Relaxed structures from a DFT study of these cases:
- solid Sn(S2CNEt2)2(Me)2; molecular crystal, 6 formula units per primitive cell
- gaseous Sn(S2CNEt2)2(Me)2; 6 formula units per primitive cell

They can include metastable forms, forms that only their symmetry keeps from distorting, and reference structures, such as a clean host or a free molecule. Many lattices were held, and may come from another functional.

The crystal (SnC12H26N2S4), relaxed in rev-vdW-DF2 with the lattice free:
{"group": "C2/c", "cell": {"a": 27.447, "b": 12.23, "c": 17.197, "beta": 102.43}, "sites": [["C", "8f", 0.0006, 0.2042, 0.1469], ["C", "8f", 0.0028, 0.2557, 0.0669], ["C", "8f", 0.0079, 0.3532, 0.6332], ["C", "8f", 0.0412, 0.0187, 0.1622], ["C", "8f", 0.0498, 0.0355, 0.3735], ["C", "8f", 0.0567, 0.0225, 0.5872], ["C", "8f", 0.1005, 0.4757, 0.0137], ["C", "8f", 0.1145, 0.4729, 0.807], ["C", "8f", 0.1357, 0.482, 0.5886], ["C", "8f", 0.1589, 0.0708, 0.7772], ["C", "8f", 0.1672, 0.3634, 0.3424], ["C", "8f", 0.1672, 0.135, 0.0122], ["C", "8f", 0.1698, 0.3047, 0.265], ["C", "8f", 0.1704, 0.3083, 0.5486], ["C", "8f", 0.1792, 0.2314, 0.62], ["C", "8f", 0.2044, 0.4481, 0.859], ["C", "8f", 0.2227, 0.4749, 0.5731], ["C", "8f", 0.2306, 0.4257, 0.7908], ["H", "8f", 0.0052, 0.3453, 0.0742], ["H", "8f", 0.0242, 0.2711, 0.6369], ["H", "8f", 0.0274, 0.0751, 0.5525], ["H", "8f", 0.0292, 0.3536, 0.9063], ["H", "8f", 0.0311, 0.2388, 0.3314], ["H", "8f", 0.0311, 0.2369, 0.4783], ["H", "8f", 0.0327, 0.4135, 0.6145], ["H", "8f", 0.0348, 0.2231, 0.1915], ["H", "8f", 0.035, 0.0506, 0.7], ["H", "8f", 0.0354, 0.2276, 0.0446], ["H", "8f", 0.0635, 0.0452, 0.0488], ["H", "8f", 0.0682, 0.4355, 0.0298], ["H", "8f", 0.0704, 0.0709, 0.1978], ["H", "8f", 0.0864, 0.4579, 0.4715], ["H", "8f", 0.0911, 0.0713, 0.6038], ["H", "8f", 0.1166, 0.4239, 0.6211], ["H", "8f", 0.1196, 0.4154, 0.9829], ["H", "8f", 0.1209, 0.0955, 0.7488], ["H", "8f", 0.1316, 0.3012, 0.5145], ["H", "8f", 0.1345, 0.3129, 0.2206], ["H", "8f", 0.1366, 0.3289, 0.367], ["H", "8f", 0.1468, 0.0876, 0.0491], ["H", "8f", 0.1499, 0.4502, 0.129], ["H", "8f", 0.1502, 0.2159, 0.9986], ["H", "8f", 0.1544, 0.2509, 0.6607], ["H", "8f", 0.1689, 0.0078, 0.2538], ["H", "8f", 0.1717, 0.1467, 0.599], ["H", "8f", 0.1765, 0.2171, 0.2781], ["H", "8f", 0.186, 0.1341, 0.7708], ["H", "8f", 0.1927, 0.371, 0.8825], ["H", "8f", 0.1949, 0.286, 0.5082], ["H", "8f", 0.2003, 0.3359, 0.2387], ["H", "8f", 0.2022, 0.3507, 0.3867], ["H", "8f", 0.205, 0.3854, 0.7412], ["H", "8f", 0.2068, 0.1431, 0.0405], ["H", "8f", 0.2182, 0.2361, 0.6534], ["H", "8f", 0.2295, 0.491, 0.9083], ["H", "8f", 0.2373, 0.1292, 0.1885], ["H", "8f", 0.2444, 0.4985, 0.2685], ["N", "8f", 0.0049, 0.0843, 0.3552], ["N", "8f", 0.1598, 0.4827, 0.3348], ["N", "8f", 0.1789, 0.4241, 0.5706], ["S", "8f", 0.0568, 0.1029, 0.8729], ["S", "8f", 0.0633, 0.4389, 0.2815], ["S", "8f", 0.1029, 0.1178, 0.3979], ["S", "8f", 0.1053, 0.3352, 0.7972], ["S", "8f", 0.2271, 0.1058, 0.4409], ["S", "8f", 0.2306, 0.3885, 0.0884], ["Sn", "4e", 0, 0.4023, 0.75], ["Sn", "8f", 0.1618, 0.0474, 0.9022]]}

A free molecule (12 C, 26 H, 2 N, 4 S and 1 Sn atoms), relaxed in rev-vdW-DF2:
45
pbc="F F F"
H -3.687 -4.675 -1.628
H -2.379 -4.164 -0.525
H -2.126 -5.534 -1.638
H -4.549 -1.473 -5.283
H -2.955 -2.267 -5.259
H -3.128 -0.59 -4.665
H 5.436 -0.334 2.398
H 5.434 1.439 2.245
H 4.412 0.446 1.167
H 3.833 4.92 3.362
H 4.756 3.606 2.593
H 3.228 4.177 1.861
H -0.971 -3.467 -2.487
H -2.252 -3.978 -3.605
H -4.558 -1.376 -2.768
H -4.418 -3.059 -3.337
H 3.091 -0.349 3.178
H 4.043 0.73 4.219
H 3.471 2.735 4.578
H 1.962 3.395 3.895
H 1.118 2.241 -1.28
H -0.531 2.9 -1.587
H -0.009 1.393 -2.426
H -1.673 0.689 2.619
H -2.819 -0.133 1.472
H -2.783 1.664 1.589
S -2.913 0.271 -1.699
S 0.574 2.824 1.803
S -0.73 -1.586 -0.839
S 1.45 0.01 1.309
C -2.178 -1.26 -1.761
C 1.66 1.553 2.102
N -2.684 -2.262 -2.514
N 2.704 1.691 2.953
C -2.598 -4.546 -1.532
C -3.614 -1.574 -4.713
C 4.802 0.541 2.19
C 3.743 3.972 2.81
C -2.059 -3.588 -2.592
C -3.908 -2.083 -3.304
C 3.654 0.597 3.198
C 2.944 2.969 3.641
C 0.076 1.989 -1.51
C -2.187 0.745 1.653
Sn -0.683 0.798 0.115

A free molecule (12 C, 26 H, 2 N, 4 S and 1 Sn atoms), relaxed in rev-vdW-DF2:
45
pbc="F F F"
H -3.423 -0.802 -4.998
H -2.748 0.382 -3.844
H -4.51 0.291 -4.105
H -3.113 -5.473 -3.444
H -4.142 -4.368 -2.498
H -2.504 -4.786 -1.914
H -0.364 2.604 3.945
H -0.335 4.359 4.263
H 0.83 3.29 5.083
H 4.742 2.639 1.842
H 4.278 4.238 2.493
H 5.455 3.226 3.368
H -3.87 -0.811 -1.937
H -4.56 -1.994 -3.065
H -1.475 -3.611 -3.869
H -3.091 -3.188 -4.49
H 0.717 3.835 2.039
H 1.909 4.538 3.151
H 3.677 1.498 3.798
H 3.21 3.074 4.486
H 0.352 -1.655 2.472
H 1.132 -2.94 1.479
H -0.632 -2.625 1.29
H 1.584 -0.202 -2.535
H 2.932 -0.96 -1.611
H 2.552 0.783 -1.352
S -0.097 -2.838 -1.852
S 2.893 0.155 1.761
S -1.548 -0.33 -1.104
S 0.304 1.524 1.145
C -1.461 -1.835 -1.989
C 1.84 1.471 1.977
N -2.509 -2.163 -2.777
N 2.151 2.506 2.789
C -3.587 -0.303 -4.031
C -3.106 -4.574 -2.809
C 0.293 3.464 4.138
C 4.536 3.202 2.763
C -3.705 -1.32 -2.897
C -2.511 -3.395 -3.575
C 1.265 3.661 2.976
C 3.409 2.534 3.546
C 0.345 -2.176 1.507
C 2.136 -0.204 -1.588
Sn 0.75 -0.719 -0.024
